Relaxed point defects in SO8La4Se2Cu2 (Ccce)

Each is one defect in a periodic cell, named by the atoms that it adds and removes. Nearby atoms may have rearranged, and its site needn't be the most stable one. Unless it was free, the lattice is the bulk crystal's, which may come from another functional.

One La vacancy (Cu16La31O64S8Se16, charge -3), relaxed in r2SCAN:
135
Lattice="0 11.6202 0 0 0 11.6203 16.1007 2.9051 5.8102" pbc="T T T"
O 0.98 0.684 0.633
O 0.687 6.631 1.158
O 3.646 4.365 1.422
O 3.78 10.211 1.445
O 3.648 1.467 1.456
O 3.699 7.238 1.485
O 1.046 9.43 1.652
O 0.978 3.541 2.212
S 0.111 9.23 2.786
La 4.915 2.887 2.866
La 2.435 5.782 2.923
Se 6.561 5.802 2.883
La 4.913 8.698 2.922
La 2.439 11.591 2.875
Se 6.572 11.611 2.891
O 0.695 1.741 3.717
O 0.869 8.505 3.802
O 3.703 1.404 4.331
O 3.781 4.35 4.297
O 3.663 10.154 4.315
Cu 7.981 4.402 4.405
O 3.661 7.222 4.357
Cu 8.044 7.214 4.359
Cu 8.034 10.2 4.384
Cu 8.048 13.028 4.35
O 1.047 4.558 5.094
S 0.114 5.693 5.291
O 0.873 10.721 5.595
La 2.607 2.897 5.798
Se 6.547 2.885 5.803
La 11.185 2.884 5.803
La 4.904 5.827 5.813
Se 9.472 5.826 5.824
La 13.568 5.815 5.813
La 2.4 8.711 5.801
Se 6.549 8.704 5.796
La 11.189 8.744 5.837
La 4.91 11.587 5.794
Se 9.475 11.628 5.829
La 13.63 11.624 5.812
O 0.872 6.709 6.016
S 16.049 8.7 6.005
S 0.108 0.114 6.318
O 15.127 13.717 6.403
O 1.04 1.249 6.527
O 15.2 7.719 6.71
O 12.352 4.336 7.238
Cu 8.034 4.364 7.209
O 12.457 10.14 7.232
O 3.662 10.195 7.248
Cu 8.057 10.152 7.234
O 12.375 13.063 7.236
O 3.778 1.447 7.305
Cu 8.008 1.445 7.278
O 3.694 4.394 7.275
O 12.355 7.233 7.299
O 3.658 7.264 7.288
Cu 8.031 7.277 7.279
O 15.203 4.909 7.713
O 0.872 8.927 7.812
O 0.679 4.069 7.898
O 14.985 11.439 8.19
La 4.914 2.91 8.731
Se 9.424 2.935 8.707
La 13.586 2.859 8.713
S 16.052 5.612 8.696
La 2.429 5.837 8.731
Se 6.563 5.798 8.702
La 4.908 8.713 8.68
Se 9.433 8.713 8.722
La 2.434 11.639 8.679
Se 6.567 11.603 8.711
La 11.182 5.8 8.752
S 0.109 8.202 8.826
La 13.587 8.713 8.77
La 11.257 11.611 8.796
O 15.889 13.494 9.066
O 0.978 2.268 9.399
O 15.128 6.402 9.521
O 15.896 9.067 9.741
O 1.043 7.996 9.959
O 12.277 13.198 10.035
O 3.644 4.331 10.143
O 12.454 4.399 10.138
O 12.276 10.035 10.055
O 3.7 10.18 10.116
Cu 8.065 13.047 10.136
O 3.648 1.432 10.18
Cu 8.033 4.385 10.198
O 3.78 7.206 10.162
Cu 8.044 7.222 10.173
O 12.374 7.239 10.188
Cu 8.033 10.189 10.191
O 0.687 10.804 10.452
O 0.977 5.123 10.983
O 14.987 3.43 11.426
La 11.252 2.837 11.609
La 2.413 2.9 11.61
Se 6.559 2.892 11.606
La 4.912 5.772 11.621
Se 9.479 5.82 11.633
La 13.627 5.815 11.625
La 2.607 8.709 11.61
Se 6.56 8.702 11.606
La 11.254 8.799 11.646
La 4.913 11.639 11.602
Se 9.451 11.637 11.641
O 14.986 8.197 11.793
Cu 8.055 4.35 13.03
Cu 8.038 1.482 13.101
O 12.375 4.391 13.062
O 12.454 7.232 13.111
Cu 8.03 7.279 13.084
Cu 8.052 10.129 13.059
O 12.275 10.054 13.219
O 12.269 13.216 13.2
O 15.877 14.164 13.482
O 15.122 5.211 13.721
O 15.883 9.751 14.162
La 13.582 2.916 14.482
La 11.188 5.828 14.504
S 16.046 6.006 14.543
La 13.584 8.77 14.54
La 11.252 11.639 14.456
Se 9.42 2.946 14.567
Se 9.433 8.709 14.563
O 14.986 11.805 15.045
O 15.198 6.705 15.528
O 12.352 4.392 15.957
O 12.352 7.294 16.016
O 12.371 10.186 16.016
O 12.449 13.108 16.02
O 15.201 3.906 16.532
O 15.123 9.522 16.832
S 16.05 2.921 17.23

One Cu vacancy (Cu15La32O64S8Se16, charge -1), loosely relaxed in r2SCAN:
135
Lattice="0 11.6202 0 0 0 11.6203 16.1007 2.9051 5.8102" pbc="T T T"
O 0.911 0.826 0.823
O 0.91 6.641 0.821
O 3.704 4.378 1.421
O 3.706 10.199 1.42
O 3.707 1.477 1.47
O 3.699 7.291 1.471
O 0.91 3.727 2.08
O 0.91 9.544 2.078
S 0.004 2.902 2.907
La 4.962 2.89 2.883
La 2.497 5.81 2.9
Se 6.591 5.817 2.895
S 0 8.717 2.901
La 4.931 8.728 2.906
La 2.492 11.624 2.902
Se 6.605 11.593 2.912
O 0.913 2.075 3.731
O 0.906 7.888 3.725
O 3.713 4.325 4.319
Cu 8.063 7.235 4.339
O 3.677 10.134 4.329
Cu 8.061 13.042 4.313
O 3.711 1.427 4.373
Cu 8.044 4.386 4.366
O 3.697 7.232 4.384
Cu 8.034 10.201 4.376
O 0.912 4.986 4.984
O 0.902 10.8 4.98
La 2.495 2.901 5.801
Se 6.596 2.903 5.805
La 11.162 2.915 5.8
S 0 5.81 5.808
La 4.931 5.805 5.801
Se 9.505 5.828 5.831
La 13.624 5.816 5.815
La 2.477 8.711 5.802
Se 6.595 8.699 5.801
La 11.178 8.72 5.816
La 4.931 11.609 5.789
Se 9.503 11.627 5.832
La 13.603 11.622 5.809
O 0.906 0.829 6.633
O 0.903 6.637 6.637
O 15.198 7.894 6.638
O 15.195 13.701 6.634
Cu 8.064 4.334 7.246
O 12.406 4.337 7.239
O 3.693 4.388 7.226
Cu 8.063 10.139 7.242
O 12.406 10.142 7.242
O 3.694 10.186 7.229
O 3.701 1.479 7.279
Cu 8.038 1.481 7.282
O 12.411 7.241 7.293
O 3.692 7.287 7.28
Cu 8.04 7.291 7.279
O 12.401 13.049 7.293
O 0.905 3.727 7.882
O 15.197 4.981 7.892
O 0.905 9.545 7.891
O 15.194 10.799 7.882
S 0 2.903 8.711
La 4.932 2.908 8.718
Se 9.505 2.915 8.721
La 13.605 2.907 8.723
La 2.476 5.81 8.706
Se 6.595 5.812 8.69
La 11.176 5.817 8.719
La 4.932 8.711 8.699
Se 9.504 8.716 8.718
La 13.624 8.717 8.72
La 2.497 11.626 8.706
Se 6.598 11.61 8.691
La 11.164 11.618 8.734
O 0.909 2.078 9.536
O 15.197 6.632 9.543
O 0.905 7.893 9.542
O 15.191 12.446 9.536
O 3.677 4.335 10.125
O 12.39 4.385 10.147
Cu 8.064 7.235 10.146
O 3.713 10.144 10.132
O 12.42 10.193 10.139
O 3.708 1.422 10.194
Cu 8.04 4.386 10.186
O 3.698 7.237 10.18
O 12.405 7.294 10.195
Cu 8.039 10.199 10.19
Cu 8.06 13.048 10.181
O 12.396 13.102 10.202
O 15.189 3.738 10.795
O 0.905 4.99 10.791
O 15.195 9.541 10.793
O 0.911 10.794 10.793
La 2.492 2.904 11.614
Se 6.616 2.919 11.587
La 11.146 2.899 11.636
S 16.098 2.91 11.617
S 0 5.815 11.618
La 4.931 5.792 11.606
Se 9.505 5.83 11.631
La 13.605 5.81 11.623
La 2.5 8.719 11.613
Se 6.597 8.699 11.601
La 11.163 8.732 11.619
S 0.003 11.62 11.618
La 4.963 11.63 11.626
Se 9.507 11.6 11.601
La 13.611 11.626 11.624
O 15.192 7.889 12.442
O 15.191 13.704 12.444
O 12.398 10.149 13.049
Cu 8.058 4.313 13.059
O 12.394 4.33 13.05
O 12.401 7.24 13.103
Cu 8.039 7.294 13.09
Cu 8.061 10.182 13.052
O 12.394 13.05 13.101
O 15.19 4.982 13.699
O 15.191 10.798 13.701
La 13.608 2.907 14.527
La 11.167 5.8 14.534
Se 9.502 8.719 14.541
La 13.605 8.721 14.528
La 11.144 11.638 14.513
S 16.098 11.624 14.527
Se 9.479 2.932 14.558
O 15.195 6.636 15.347
O 15.19 12.449 15.352
O 12.386 10.204 15.947
O 12.42 4.394 15.962
O 12.406 7.294 16.012
O 12.394 13.102 16.004
O 15.197 3.731 16.602
O 15.188 9.544 16.606

One Cu vacancy (Cu15La32O64S8Se16, charge -3), relaxed in r2SCAN:
135
Lattice="0 11.6202 0 0 0 11.6203 16.1007 2.9051 5.8102" pbc="T T T"
O 0.898 0.822 0.824
O 0.896 6.626 0.843
O 3.692 4.379 1.417
O 3.594 10.157 1.368
O 3.632 1.51 1.461
O 3.681 7.274 1.463
O 0.9 3.735 2.089
O 0.884 9.534 2.088
Se 6.15 11.554 2.838
La 4.938 2.877 2.894
La 2.504 5.801 2.9
Se 6.544 5.81 2.904
La 4.919 8.725 2.878
La 2.511 11.608 2.897
Cu 8.409 10.429 3.616
O 0.901 2.083 3.74
O 0.901 7.876 3.734
Cu 8.757 12.723 3.973
O 3.691 4.319 4.325
O 3.638 10.103 4.343
O 3.654 1.433 4.405
O 3.684 7.222 4.389
Cu 8.026 7.19 4.4
Cu 7.984 4.491 4.491
O 0.904 4.983 4.985
O 0.895 10.802 4.984
La 2.491 2.903 5.812
Se 6.569 2.927 5.835
La 11.156 2.899 5.818
La 4.934 5.802 5.812
La 13.609 5.811 5.836
La 2.48 8.707 5.81
Se 6.603 8.706 5.819
La 11.147 8.725 5.812
S 16.089 8.715 5.822
La 4.936 11.608 5.78
La 13.601 11.622 5.836
Se 9.539 5.836 5.9
Se 9.477 11.708 6.09
O 0.908 0.827 6.642
O 0.893 6.631 6.64
O 15.184 7.883 6.642
O 15.19 13.695 6.629
Cu 8.056 4.321 7.242
O 3.673 4.391 7.237
O 12.405 10.138 7.248
O 3.693 10.188 7.223
O 3.694 1.476 7.286
O 12.404 4.338 7.259
O 12.398 7.242 7.306
O 3.677 7.277 7.289
Cu 8.04 7.307 7.275
Cu 8.03 10.094 7.318
O 12.436 13.061 7.316
Cu 7.982 1.59 7.4
O 0.896 3.725 7.892
O 15.194 4.984 7.897
O 0.898 9.541 7.895
O 15.18 10.783 7.903
La 4.928 2.908 8.718
La 13.61 2.916 8.73
La 2.47 5.802 8.706
Se 6.594 5.802 8.694
La 11.16 5.814 8.733
S 16.097 5.812 8.725
La 4.932 8.696 8.712
Se 9.537 8.683 8.731
La 13.594 8.718 8.725
La 2.506 11.615 8.709
Se 6.539 11.617 8.714
La 11.162 11.641 8.734
S 16.091 11.609 8.726
Se 9.539 2.983 8.756
O 0.904 2.067 9.535
O 15.185 6.635 9.547
O 0.885 7.868 9.524
O 15.185 12.428 9.56
Cu 8.012 1.492 10.102
O 3.67 4.334 10.125
O 3.681 10.12 10.12
Cu 7.99 10.122 10.11
O 3.686 1.422 10.191
Cu 8.034 4.387 10.201
O 12.402 4.388 10.16
O 3.669 7.215 10.172
Cu 8.055 7.23 10.156
O 12.4 7.293 10.213
O 12.414 10.19 10.151
O 12.42 13.122 10.209
O 15.189 3.743 10.81
O 0.89 4.991 10.796
O 15.187 9.534 10.796
O 0.899 10.795 10.785
Se 9.489 11.611 11.431
La 2.483 2.903 11.609
Se 6.593 2.933 11.595
La 11.147 2.898 11.645
S 16.098 2.911 11.627
La 4.929 5.806 11.599
Se 9.538 5.813 11.604
La 13.601 5.809 11.634
La 2.464 8.692 11.601
Se 6.592 8.667 11.57
La 11.146 8.721 11.636
S 16.094 8.709 11.62
La 4.93 11.599 11.635
La 13.611 11.625 11.608
O 15.19 7.879 12.444
O 15.194 13.704 12.454
Cu 8.026 4.393 13.005
Cu 7.988 7.212 13.016
O 12.444 10.102 13.022
O 12.411 4.332 13.054
O 12.42 7.233 13.108
O 12.417 13.074 13.076
Cu 8.317 11.927 13.411
O 15.188 4.978 13.7
O 15.178 10.803 13.683
La 13.605 2.918 14.537
S 16.096 5.8 14.527
Se 9.507 8.493 14.52
La 13.613 8.692 14.539
La 11.239 11.596 14.511
S 16.086 11.616 14.519
Se 9.481 3.168 14.622
La 11.167 5.812 14.563
O 15.192 6.622 15.358
O 15.183 12.434 15.354
O 12.438 4.394 15.981
O 12.429 7.292 16.038
O 12.414 10.16 15.986
O 12.424 13.115 16.032
O 15.19 3.733 16.604
O 15.185 9.55 16.625
S 16.096 14.523 17.426

One Cu vacancy (Cu15La32O64S8Se16, charge -2, atomic moments summing to 0.6 μB), relaxed in r2SCAN:
135
Lattice="0 11.6202 0 0 0 11.6203 16.1007 2.9051 5.8102" pbc="T T T"
O 0.902 0.821 0.828
O 0.904 6.633 0.835
O 3.691 4.379 1.421
O 3.662 10.173 1.411
O 3.667 1.486 1.47
O 3.692 7.28 1.475
O 0.902 3.73 2.086
O 0.897 9.537 2.085
La 4.931 2.893 2.899
La 2.496 5.804 2.901
Se 6.568 5.795 2.903
La 4.936 8.708 2.9
La 2.496 11.613 2.905
Se 6.292 11.603 2.945
O 0.899 2.077 3.738
O 0.9 7.878 3.731
Cu 8.395 10.509 3.858
Cu 8.303 12.958 4.091
O 3.689 4.322 4.333
O 3.66 10.116 4.339
O 3.66 1.428 4.402
Cu 8.049 4.423 4.414
O 3.688 7.224 4.384
Cu 8.034 7.199 4.387
O 0.9 4.984 4.983
O 0.897 10.798 4.983
La 2.484 2.897 5.816
Se 6.621 2.868 5.786
La 11.168 2.91 5.802
La 4.932 5.812 5.814
La 13.614 5.813 5.824
La 2.483 8.702 5.81
Se 6.589 8.688 5.819
La 11.159 8.719 5.8
S 16.095 8.715 5.82
La 4.922 11.609 5.812
La 13.606 11.621 5.827
S 16.098 14.521 5.811
Se 9.525 5.816 5.865
Se 9.454 11.618 5.91
O 0.902 0.823 6.643
O 0.891 6.633 6.637
O 15.189 7.89 6.647
O 15.19 13.696 6.637
Cu 8.044 4.301 7.209
O 12.407 4.333 7.244
O 3.69 4.381 7.235
O 12.402 10.143 7.243
O 3.683 10.18 7.236
O 3.69 1.475 7.298
O 12.404 7.236 7.298
O 3.673 7.272 7.294
Cu 8.038 7.299 7.27
Cu 8.031 10.092 7.299
O 12.409 13.053 7.297
Cu 8.037 1.49 7.36
O 0.898 3.727 7.889
O 15.191 4.981 7.893
O 0.898 9.542 7.896
O 15.186 10.79 7.892
La 4.932 2.905 8.721
La 13.605 2.909 8.722
Se 9.53 2.952 8.714
La 2.474 5.798 8.713
Se 6.606 5.786 8.689
La 11.163 5.815 8.721
S 16.095 5.808 8.721
La 4.93 8.688 8.72
Se 9.534 8.691 8.718
La 13.597 8.718 8.719
La 2.5 11.611 8.72
Se 6.561 11.607 8.707
La 11.161 11.629 8.719
S 16.094 11.613 8.719
O 0.905 2.073 9.539
O 15.184 6.633 9.544
O 0.892 7.881 9.537
O 15.188 12.436 9.549
Cu 8.031 1.491 10.105
O 3.673 4.324 10.129
O 12.4 4.386 10.145
Cu 8.056 7.242 10.149
O 3.692 10.128 10.138
Cu 7.994 10.111 10.126
O 12.404 10.195 10.143
O 3.696 1.418 10.201
Cu 8.037 4.371 10.199
O 3.67 7.216 10.183
O 12.397 7.295 10.204
O 12.412 13.109 10.195
O 15.186 3.736 10.805
O 0.896 4.984 10.801
O 15.182 9.536 10.793
O 0.903 10.788 10.796
Se 9.482 11.62 11.471
La 2.485 2.901 11.62
Se 6.594 2.917 11.586
La 11.154 2.9 11.63
S 16.095 2.906 11.624
La 4.933 5.803 11.602
Se 9.531 5.818 11.602
La 13.594 5.812 11.627
La 2.488 8.704 11.616
Se 6.598 8.664 11.582
La 11.151 8.728 11.639
S 16.09 8.711 11.618
La 4.943 11.6 11.633
La 13.606 11.624 11.613
O 15.186 7.882 12.444
O 15.19 13.698 12.449
O 12.404 4.338 13.05
Cu 8.032 4.384 13.005
Cu 8.023 7.233 13.039
O 12.42 10.132 13.037
O 12.405 7.24 13.107
O 12.411 13.07 13.081
Cu 8.331 11.916 13.453
O 15.187 4.98 13.703
O 15.182 10.799 13.696
La 13.607 2.922 14.524
Se 9.503 3.058 14.533
La 11.159 5.819 14.548
S 16.096 5.805 14.527
La 13.606 8.71 14.531
La 11.205 11.629 14.53
S 16.089 11.62 14.527
Se 9.483 8.596 14.55
O 15.192 6.631 15.355
O 15.183 12.443 15.355
O 12.427 4.397 15.965
O 12.426 7.289 16.021
O 12.414 10.18 15.974
O 12.422 13.119 16.021
O 15.193 3.728 16.605
O 15.189 9.544 16.617

One O vacancy (Cu16La32O63S8Se16, charge +2), loosely relaxed in r2SCAN:
135
Lattice="0 11.6202 0 0 0 11.6203 16.1007 2.9051 5.8102" pbc="T T T"
S 0.078 0.04 0.042
O 0.936 6.623 0.814
O 1.04 0.849 0.857
O 3.698 4.21 1.446
O 3.667 10.362 1.405
O 3.69 7.28 1.479
O 0.921 3.716 2.066
O 0.943 9.491 2.094
Se 6.495 11.654 2.845
S 0.008 2.889 2.892
La 2.475 5.794 2.914
Se 6.589 5.811 2.89
S 0.009 8.668 2.907
La 4.903 8.711 2.911
La 5.083 3.046 3.043
La 2.352 11.504 3.019
O 0.922 2.067 3.722
O 0.914 7.834 3.731
O 3.697 1.447 4.207
Cu 8.062 7.244 4.348
O 3.641 10.129 4.329
Cu 8.012 10.215 4.308
Cu 8.037 12.997 4.295
O 3.73 4.355 4.354
Cu 8.037 4.392 4.389
O 3.686 7.238 4.378
O 0.912 4.982 4.983
O 0.902 10.767 4.993
La 2.478 2.916 5.797
Se 6.591 2.893 5.809
La 11.189 2.905 5.815
La 4.936 5.843 5.836
Se 9.479 5.823 5.826
La 13.617 5.812 5.818
La 2.446 8.69 5.831
Se 6.581 8.725 5.777
La 11.194 8.721 5.812
S 0.001 11.616 5.822
La 4.902 11.607 5.796
Se 9.459 11.627 5.803
La 13.625 11.624 5.816
O 0.936 0.814 6.624
O 0.892 6.635 6.635
O 15.208 7.889 6.63
O 15.283 13.753 6.696
Cu 8.065 4.343 7.248
O 12.4 4.335 7.247
O 3.69 4.382 7.236
Cu 8.063 10.135 7.238
O 3.691 10.194 7.222
O 12.401 10.153 7.242
O 3.691 1.477 7.281
Cu 8.05 1.472 7.28
O 12.401 7.239 7.29
O 3.677 7.284 7.287
Cu 8.031 7.283 7.282
O 12.417 13.056 7.288
O 0.912 3.731 7.837
O 15.219 4.959 7.871
O 0.926 9.562 7.916
O 15.21 10.766 7.873
S 0.009 2.907 8.67
La 4.902 2.915 8.71
Se 9.468 2.906 8.738
La 13.621 2.908 8.721
La 2.446 5.828 8.693
Se 6.583 5.776 8.723
La 11.184 5.811 8.725
S 0.012 8.739 8.743
La 4.938 8.679 8.682
Se 9.476 8.721 8.724
La 13.611 8.716 8.715
La 2.476 11.607 8.722
Se 6.589 11.617 8.687
La 11.194 11.627 8.724
O 0.944 2.093 9.491
O 15.203 6.619 9.524
O 15.213 12.408 9.54
O 0.927 7.911 9.565
O 3.641 4.33 10.133
O 12.404 4.381 10.15
Cu 8.064 7.233 10.138
O 3.725 10.108 10.11
Cu 8.035 1.482 10.192
Cu 8.01 4.306 10.216
O 3.69 7.22 10.196
O 12.4 7.287 10.197
Cu 8.038 10.176 10.172
O 12.4 10.194 10.15
O 12.414 13.095 10.2
O 3.667 1.405 10.36
O 15.208 3.723 10.796
O 0.901 4.992 10.768
O 15.186 9.533 10.787
O 0.959 10.822 10.819
La 2.354 3.018 11.506
La 5.057 11.463 11.462
La 11.196 2.904 11.631
S 0.001 5.821 11.618
La 4.903 5.8 11.609
Se 9.457 5.798 11.631
La 13.613 5.81 11.624
La 2.477 8.721 11.61
Se 6.591 8.689 11.613
La 11.185 8.721 11.628
S 16.09 8.709 11.614
Se 9.463 11.625 11.629
La 13.623 11.618 11.628
Se 6.494 2.846 11.653
O 15.185 7.883 12.438
O 15.205 13.699 12.462
Cu 8.036 4.293 13
Cu 8.052 1.472 13.091
O 12.407 4.335 13.062
O 12.396 7.241 13.101
Cu 8.05 7.283 13.088
O 12.408 10.147 13.055
Cu 8.036 10.188 13.105
O 12.414 13.054 13.109
O 15.21 4.966 13.673
O 15.208 10.819 13.729
Se 9.46 2.921 14.546
La 13.63 2.907 14.535
La 11.192 5.81 14.533
Se 9.467 8.734 14.533
La 13.621 8.72 14.527
La 11.195 11.628 14.535
O 15.212 6.631 15.316
O 15.221 12.476 15.387
O 12.42 4.378 15.963
O 12.409 7.289 16.003
O 12.412 10.2 15.961
O 12.416 13.104 16.011
O 15.204 9.556 16.607
O 15.284 3.796 16.667

One O vacancy (Cu16La32O63S8Se16, charge +1, atomic moments summing to 0.4 μB), loosely relaxed in r2SCAN:
135
Lattice="0 11.6202 0 0 0 11.6203 16.1007 2.9051 5.8102" pbc="T T T"
S 0.042 0.018 0.018
S 0.001 5.812 0.004
O 0.986 0.831 0.834
O 0.92 6.631 0.823
O 3.691 4.306 1.431
O 3.676 10.281 1.41
O 3.686 7.286 1.475
O 0.915 3.72 2.07
O 0.927 9.522 2.092
S 0.006 2.892 2.894
La 2.473 5.802 2.902
Se 6.591 5.798 2.889
S 0.006 8.695 2.908
La 4.903 8.712 2.9
Se 6.527 11.64 2.868
La 4.988 2.98 2.978
La 2.418 11.563 2.958
O 0.916 2.07 3.725
O 0.909 7.861 3.731
O 3.689 1.433 4.305
O 3.704 4.34 4.339
Cu 8.06 7.235 4.339
O 3.658 10.136 4.323
Cu 8.039 10.219 4.327
Cu 8.047 13.016 4.309
Cu 8.037 4.386 4.384
O 3.685 7.236 4.379
O 0.905 4.98 4.98
O 0.908 10.795 4.979
S 0.002 0.003 5.813
La 2.474 2.906 5.805
Se 6.593 2.892 5.798
La 11.194 2.907 5.815
La 4.923 5.823 5.82
Se 9.49 5.82 5.825
La 13.626 5.81 5.818
La 2.456 8.701 5.817
Se 6.597 8.716 5.783
La 11.196 8.718 5.814
La 4.905 11.616 5.801
Se 9.482 11.628 5.814
La 13.63 11.624 5.816
O 0.921 0.823 6.631
O 0.899 6.633 6.632
O 15.199 7.89 6.641
O 15.242 13.726 6.665
Cu 8.062 4.335 7.24
O 12.408 4.336 7.245
O 3.687 4.383 7.235
Cu 8.063 10.138 7.242
O 12.409 10.149 7.242
O 3.688 10.19 7.224
O 3.686 1.474 7.288
Cu 8.043 1.476 7.28
O 12.408 7.239 7.292
O 3.68 7.283 7.285
Cu 8.033 7.284 7.282
O 12.418 13.054 7.29
O 0.908 3.731 7.863
O 15.213 4.963 7.873
O 0.915 9.549 7.9
O 15.203 10.787 7.88
S 0.005 2.907 8.697
La 4.902 2.906 8.713
Se 9.484 2.91 8.732
La 13.627 2.908 8.718
La 2.455 5.815 8.704
Se 6.598 5.783 8.716
La 11.188 5.812 8.723
S 0.005 8.723 8.726
La 4.921 8.694 8.697
Se 9.489 8.723 8.728
La 13.621 8.717 8.716
La 2.475 11.611 8.719
Se 6.597 11.616 8.698
La 11.197 11.626 8.723
O 0.928 2.09 9.521
O 15.196 6.62 9.527
O 15.205 12.428 9.545
O 0.915 7.896 9.551
O 3.658 4.324 10.139
O 12.41 4.383 10.147
Cu 8.062 7.235 10.143
O 3.705 10.12 10.123
O 12.408 10.194 10.148
Cu 8.039 1.475 10.184
Cu 8.037 4.319 10.222
O 3.684 7.225 10.191
O 12.409 7.289 10.197
Cu 8.037 10.184 10.182
O 12.417 13.098 10.198
O 3.676 1.411 10.28
O 15.199 3.735 10.798
O 0.907 4.978 10.795
O 15.188 9.536 10.789
O 0.929 10.802 10.799
La 4.998 11.521 11.521
Se 6.525 2.862 11.64
La 11.199 2.905 11.628
La 2.418 2.957 11.564
La 4.904 5.804 11.614
Se 9.479 5.808 11.633
La 13.621 5.81 11.624
La 2.472 8.717 11.615
Se 6.597 8.699 11.616
La 11.192 8.72 11.627
S 16.094 8.71 11.615
Se 9.478 11.63 11.632
La 13.627 11.619 11.625
O 15.188 7.884 12.441
O 15.203 13.698 12.448
Cu 8.045 4.304 13.019
Cu 8.043 1.474 13.095
O 12.413 4.335 13.057
O 12.405 7.239 13.102
Cu 8.043 7.284 13.094
O 12.411 10.146 13.054
Cu 8.04 10.182 13.1
O 12.417 13.052 13.106
O 15.203 4.973 13.693
O 15.201 10.802 13.71
Se 9.481 2.917 14.543
La 13.634 2.907 14.531
La 11.196 5.811 14.534
Se 9.484 8.729 14.536
La 13.625 8.716 14.528
La 11.198 11.626 14.535
O 15.203 6.637 15.336
O 15.204 12.456 15.366
O 12.42 4.38 15.96
O 12.415 7.289 16.007
O 12.416 10.197 15.96
O 12.419 13.104 16.01
O 15.242 3.764 16.636
O 15.202 9.541 16.604

One Se vacancy (Cu16La32O64S8Se15, charge +2), loosely relaxed in r2SCAN:
135
Lattice="0 11.6202 0 0 0 11.6203 16.1007 2.9051 5.8102" pbc="T T T"
S 0.01 5.814 0.003
O 0.92 0.836 0.814
O 0.915 6.654 0.817
O 3.69 4.381 1.423
O 3.695 10.192 1.424
O 3.701 1.475 1.47
O 3.686 7.285 1.466
O 0.916 3.717 2.07
O 0.904 9.544 2.098
S 0.009 2.899 2.902
La 4.864 2.921 2.917
La 2.444 5.815 2.891
Se 6.567 5.802 2.921
La 4.854 8.698 2.918
La 2.466 11.618 2.895
Se 6.693 11.614 2.877
O 0.914 2.079 3.737
O 0.893 7.89 3.749
O 3.651 4.335 4.332
Cu 8.062 7.255 4.325
O 3.684 10.15 4.332
O 3.688 1.425 4.375
Cu 8.065 1.518 4.433
Cu 8.049 4.366 4.359
O 3.658 7.234 4.376
Cu 8.054 10.115 4.44
O 0.892 5.007 4.979
O 0.896 10.78 4.982
La 2.443 2.893 5.805
Se 6.566 2.928 5.793
La 11.237 2.927 5.811
La 4.875 5.815 5.803
Se 9.495 5.816 5.814
La 13.675 5.816 5.815
La 2.446 8.719 5.803
Se 6.572 8.682 5.796
La 11.241 8.702 5.813
La 4.889 11.618 5.806
Se 9.513 11.624 5.816
La 13.701 11.629 5.812
O 0.898 0.807 6.641
O 0.891 6.658 6.635
O 15.208 13.711 6.642
O 15.206 7.904 6.651
Cu 8.051 1.542 7.169
O 12.449 4.337 7.244
O 3.658 4.384 7.227
Cu 8.072 10.067 7.155
O 3.687 10.193 7.236
O 12.449 10.156 7.236
O 3.68 1.469 7.279
Cu 8.063 4.328 7.251
O 12.449 7.244 7.294
O 3.656 7.28 7.281
Cu 8.041 7.285 7.28
O 12.454 13.048 7.279
O 0.909 3.726 7.879
O 15.204 4.968 7.896
O 0.899 9.545 7.872
O 15.199 10.79 7.894
La 11.232 11.631 8.633
S 0.009 2.906 8.718
La 4.86 2.92 8.688
Se 9.611 2.938 8.685
La 13.649 2.901 8.726
La 2.445 5.808 8.717
Se 6.574 5.8 8.676
La 11.234 5.813 8.703
La 4.859 8.696 8.696
Se 9.607 8.693 8.69
La 13.654 8.728 8.722
La 2.465 11.618 8.719
Se 6.699 11.623 8.717
S 16.095 11.622 8.727
O 0.92 2.089 9.547
O 15.203 6.638 9.531
O 0.901 7.892 9.523
O 15.17 12.441 9.545
Cu 7.806 1.864 9.754
Cu 7.809 9.783 9.763
O 3.688 4.334 10.141
Cu 8.053 4.454 10.111
Cu 8.07 7.165 10.067
O 3.694 10.143 10.136
O 3.7 1.428 10.187
O 12.449 4.393 10.152
O 3.682 7.238 10.189
O 12.453 7.286 10.202
O 12.338 10.202 10.157
O 12.342 13.087 10.201
O 15.197 3.728 10.789
O 0.916 4.978 10.807
O 15.164 9.552 10.804
O 0.918 10.788 10.798
S 0.013 0.004 11.616
La 2.464 2.902 11.616
Se 6.689 2.886 11.611
La 11.234 2.992 11.618
La 4.887 5.813 11.613
Se 9.515 5.818 11.624
La 13.694 5.813 11.624
La 11.226 8.635 11.629
La 2.47 8.724 11.614
Se 6.701 8.727 11.606
S 16.089 8.733 11.621
La 4.91 11.61 11.61
La 13.592 11.625 11.62
S 16.094 14.513 11.618
O 15.17 13.692 12.435
O 15.194 7.899 12.454
O 12.45 4.346 13.045
O 12.343 10.16 13.044
Cu 8.065 4.441 13.138
O 12.448 7.238 13.095
O 12.342 13.046 13.086
Cu 8.054 7.173 13.153
Cu 7.806 1.829 13.443
Cu 7.811 9.767 13.451
O 15.202 4.976 13.712
O 15.171 10.809 13.694
Se 9.591 2.932 14.546
La 13.65 2.902 14.52
La 11.235 5.816 14.547
La 13.652 8.726 14.521
S 16.096 11.627 14.512
Se 9.605 8.697 14.556
La 11.229 11.626 14.608
O 15.205 6.646 15.347
O 15.2 12.46 15.345
O 12.449 4.385 15.955
O 12.451 7.293 16.002
O 12.454 10.204 15.966
O 12.446 13.096 16.007
O 15.206 3.726 16.593
O 15.204 9.534 16.597
